Relaxed structures: P42/nmc ZrO2(001) on P4mm BaTiO3(100)

5 cells of ZrO2(001) on 4 of BaTiO3(100), with [2-10] along [010]; the film is strained by +0.4% and −1.1% in the plane and +0.3% along its normal. The learned potential PET-MAD placed the film on the substrate, for up to three pairs of terminations. DFT then relaxed up to 6 Å on each side of the interface, with the rest of the substrate held and the rest of the film rigid, and the same atoms of each slab alone.

The strained slab of P42/nmc ZrO2(001) alone (70 O and 35 Zr atoms), relaxed in r2SCAN+rVV10:
105
Lattice="7.9523 0 0 0 8.0758 0 0 0 30.72" pbc="T T F"
O 7.638 0.24 6.538
O 2.866 1.855 6.538
O 6.047 3.47 6.538
O 1.276 5.085 6.538
O 4.457 6.7 6.538
Zr 1.276 1.046 7.49
Zr 4.457 2.662 7.49
Zr 7.637 4.277 7.49
Zr 2.866 5.892 7.49
Zr 6.047 7.507 7.49
O 5.253 1.047 8.425
O 0.482 2.662 8.425
O 3.663 4.277 8.425
O 6.844 5.892 8.425
O 2.072 7.508 8.425
O 7.639 0.24 9.153
O 2.868 1.855 9.153
O 6.048 3.47 9.153
O 1.277 5.085 9.153
O 4.458 6.7 9.153
Zr 3.662 0.239 10.126
Zr 6.843 1.854 10.126
Zr 2.071 3.47 10.126
Zr 5.252 5.085 10.126
Zr 0.481 6.7 10.126
O 5.253 1.047 11.14
O 0.481 2.662 11.14
O 3.662 4.277 11.14
O 6.843 5.892 11.14
O 2.072 7.507 11.14
O 7.638 0.239 11.732
O 2.866 1.854 11.732
O 6.047 3.47 11.732
O 1.276 5.085 11.732
O 4.457 6.7 11.732
Zr 1.275 1.049 12.755
Zr 4.456 2.664 12.755
Zr 7.637 4.279 12.755
Zr 2.865 5.894 12.755
Zr 6.046 7.509 12.755
O 5.252 1.049 13.794
O 0.481 2.664 13.794
O 3.662 4.279 13.794
O 6.843 5.894 13.794
O 2.071 7.51 13.794
O 7.638 0.241 14.32
O 2.867 1.856 14.32
O 6.048 3.471 14.32
O 1.277 5.087 14.32
O 4.457 6.702 14.32
Zr 3.661 0.241 15.357
Zr 6.842 1.856 15.357
Zr 2.07 3.471 15.357
Zr 5.251 5.087 15.357
Zr 0.48 6.702 15.357
O 5.252 1.048 16.407
O 0.48 2.663 16.407
O 3.661 4.278 16.407
O 6.842 5.893 16.407
O 2.071 7.509 16.407
O 7.637 0.241 16.925
O 2.865 1.856 16.925
O 6.046 3.471 16.925
O 1.275 5.086 16.925
O 4.456 6.702 16.925
Zr 1.275 1.049 17.974
Zr 4.456 2.664 17.974
Zr 7.637 4.279 17.974
Zr 2.865 5.894 17.974
Zr 6.046 7.509 17.974
O 5.255 1.05 18.98
O 0.483 2.665 18.98
O 3.664 4.28 18.98
O 6.845 5.896 18.98
O 2.074 7.511 18.98
O 7.638 0.24 19.587
O 2.867 1.855 19.587
O 6.048 3.47 19.587
O 1.276 5.085 19.587
O 4.457 6.701 19.587
Zr 3.65 0.236 20.589
Zr 6.831 1.851 20.589
Zr 2.059 3.466 20.589
Zr 5.24 5.082 20.589
Zr 0.469 6.697 20.589
O 5.246 1.036 21.57
O 0.475 2.652 21.57
O 3.656 4.267 21.57
O 6.837 5.882 21.57
O 2.066 7.497 21.57
O 7.633 0.227 22.296
O 2.862 1.842 22.296
O 6.043 3.457 22.296
O 1.271 5.072 22.296
O 4.452 6.688 22.296
Zr 1.271 1.034 23.245
Zr 4.452 2.65 23.245
Zr 7.633 4.265 23.245
Zr 2.861 5.88 23.245
Zr 6.042 7.495 23.245
O 5.247 1.036 24.19
O 0.476 2.652 24.19
O 3.657 4.267 24.19
O 6.838 5.882 24.19
O 2.067 7.497 24.19

The interface (20 Ba, 130 O, 20 Ti and 35 Zr atoms), relaxed in r2SCAN+rVV10:
205
Lattice="7.9523 0 0 0 8.0758 0 0 0 51.84" pbc="T T F"
O 0.096 1.929 6.744
O 4.073 1.929 6.744
O 0.096 5.967 6.744
O 4.073 5.967 6.744
O 2.035 3.887 6.766
O 6.011 3.887 6.766
O 2.035 7.925 6.766
O 6.011 7.925 6.766
Ti 1.912 2.096 6.876
Ti 5.888 2.096 6.876
Ti 1.912 6.134 6.876
Ti 5.888 6.134 6.876
Ba 3.957 0.009 8.677
Ba 7.934 0.009 8.677
Ba 3.957 4.047 8.677
Ba 7.934 4.047 8.677
O 2.011 1.966 8.757
O 5.987 1.966 8.757
O 2.011 6.004 8.757
O 5.987 6.004 8.757
O 0.048 1.962 10.744
O 4.024 1.962 10.744
O 2.007 3.935 10.746
O 5.984 3.935 10.746
O 0.048 6 10.744
O 4.024 6 10.744
O 2.007 7.973 10.746
O 5.984 7.973 10.746
Ti 1.919 2.101 10.762
Ti 5.895 2.101 10.762
Ti 1.919 6.139 10.762
Ti 5.895 6.139 10.762
Ba 0 0.013 12.73
Ba 3.976 0.013 12.73
O 1.988 1.974 12.73
O 5.964 1.974 12.73
Ba 0 4.051 12.73
Ba 3.976 4.051 12.73
O 1.988 6.012 12.73
O 5.964 6.012 12.73
O 0 1.974 14.718
O 3.976 1.974 14.718
Ti 1.988 2.087 14.718
Ti 5.964 2.087 14.718
O 1.988 3.953 14.718
O 5.964 3.953 14.718
O 0 6.012 14.718
O 3.976 6.012 14.718
Ti 1.988 6.125 14.718
Ti 5.964 6.125 14.718
O 1.988 7.991 14.718
O 5.964 7.991 14.718
Ba 0 0.013 16.706
Ba 3.976 0.013 16.706
O 1.988 1.974 16.706
O 5.964 1.974 16.706
Ba 0 4.051 16.706
Ba 3.976 4.051 16.706
O 1.988 6.012 16.706
O 5.964 6.012 16.706
O 0 1.974 18.694
O 3.976 1.974 18.694
Ti 1.988 2.087 18.694
Ti 5.964 2.087 18.694
O 1.988 3.953 18.694
O 5.964 3.953 18.694
O 0 6.012 18.694
O 3.976 6.012 18.694
Ti 1.988 6.125 18.694
Ti 5.964 6.125 18.694
O 1.988 7.991 18.694
O 5.964 7.991 18.694
Ba -0.001 0.011 20.661
Ba 3.977 0.012 20.659
O 1.977 1.975 20.658
O 5.953 1.978 20.659
Ba 0.001 4.046 20.662
Ba 3.978 4.045 20.664
O 1.996 6.007 20.665
O 5.976 6.011 20.664
O 3.951 1.996 22.687
O 7.924 1.989 22.684
Ti 2.005 2.068 22.72
Ti 5.988 2.067 22.722
O 1.982 3.973 22.714
O 5.968 3.979 22.71
O 0.024 6.012 22.703
O 4.002 6.016 22.686
Ti 1.977 6.11 22.716
Ti 5.95 6.108 22.717
O 1.986 8.001 22.677
O 5.969 8.011 22.685
Ba 3.96 0.005 24.555
Ba 7.926 0.008 24.585
O 1.929 1.935 24.59
O 5.926 1.966 24.603
Ba 4.011 4.05 24.575
Ba 0.023 4.071 24.575
O 2.048 6.027 24.619
O 5.996 6.033 24.616
O 7.29 0.92 27.421
O 2.463 2.695 27.442
O 5.583 4.189 27.402
O 0.75 5.809 27.411
O 4.01 7.491 27.418
Zr 2.379 6.616 28.31
Zr 5.632 0.185 28.365
Zr 0.887 1.812 28.369
Zr 4.032 3.416 28.437
Zr 7.14 5.014 28.387
O 1.689 0.184 29.272
O 4.873 1.797 29.326
O 0.056 3.418 29.299
O 3.234 5.072 29.304
O 6.408 6.655 29.322
O 7.253 0.999 30.038
O 2.46 2.613 30.047
O 5.621 4.228 30.043
O 0.86 5.85 30.029
O 4.067 7.474 30.042
Zr 3.232 0.977 31.011
Zr 6.411 2.592 31.013
Zr 1.629 4.231 31.009
Zr 4.808 5.855 31.012
Zr 0.043 7.446 31.008
O 1.647 0.158 32.017
O 4.828 1.775 32.028
O 0.058 3.395 32.019
O 3.236 5.008 32.022
O 6.42 6.626 32.029
O 7.207 0.973 32.614
O 2.438 2.581 32.621
O 5.622 4.196 32.62
O 0.85 5.81 32.612
O 4.028 7.425 32.614
Zr 5.609 0.181 33.64
Zr 0.837 1.796 33.64
Zr 4.018 3.412 33.64
Zr 7.199 5.027 33.64
Zr 2.428 6.642 33.64
O 1.634 0.181 34.678
O 4.815 1.797 34.678
O 0.043 3.412 34.678
O 3.224 5.027 34.678
O 6.405 6.642 34.678
O 7.201 0.989 35.204
O 2.429 2.604 35.204
O 5.61 4.219 35.204
O 0.839 5.834 35.204
O 4.02 7.449 35.204
Zr 3.223 0.989 36.242
Zr 6.404 2.604 36.242
Zr 1.633 4.219 36.242
Zr 4.814 5.834 36.242
Zr 0.042 7.449 36.242
O 1.633 0.181 37.291
O 4.814 1.796 37.291
O 0.043 3.411 37.291
O 3.224 5.026 37.291
O 6.405 6.641 37.291
O 7.199 0.989 37.809
O 2.428 2.604 37.809
O 5.609 4.219 37.809
O 0.837 5.834 37.809
O 4.018 7.449 37.809
Zr 5.609 0.181 38.858
Zr 0.837 1.796 38.858
Zr 4.018 3.412 38.858
Zr 7.199 5.027 38.858
Zr 2.428 6.642 38.858
O 1.636 0.183 39.864
O 4.817 1.798 39.864
O 0.046 3.413 39.864
O 3.227 5.028 39.864
O 6.408 6.644 39.864
O 7.2 0.988 40.471
O 2.429 2.603 40.471
O 5.61 4.218 40.471
O 0.839 5.833 40.471
O 4.019 7.448 40.471
Zr 3.212 0.984 41.473
Zr 6.393 2.599 41.473
Zr 1.622 4.214 41.473
Zr 4.803 5.829 41.473
Zr 0.031 7.444 41.473
O 1.628 0.169 42.455
O 4.809 1.784 42.455
O 0.038 3.399 42.455
O 3.218 5.014 42.455
O 6.399 6.63 42.455
O 7.196 0.975 43.18
O 2.424 2.59 43.18
O 5.605 4.205 43.18
O 0.834 5.82 43.18
O 4.015 7.435 43.18
Zr 5.605 0.167 44.13
Zr 0.833 1.782 44.13
Zr 4.014 3.397 44.13
Zr 7.195 5.013 44.13
Zr 2.424 6.628 44.13
O 1.629 0.169 45.074
O 4.81 1.784 45.074
O 0.039 3.399 45.074
O 3.22 5.015 45.074
O 6.4 6.63 45.074
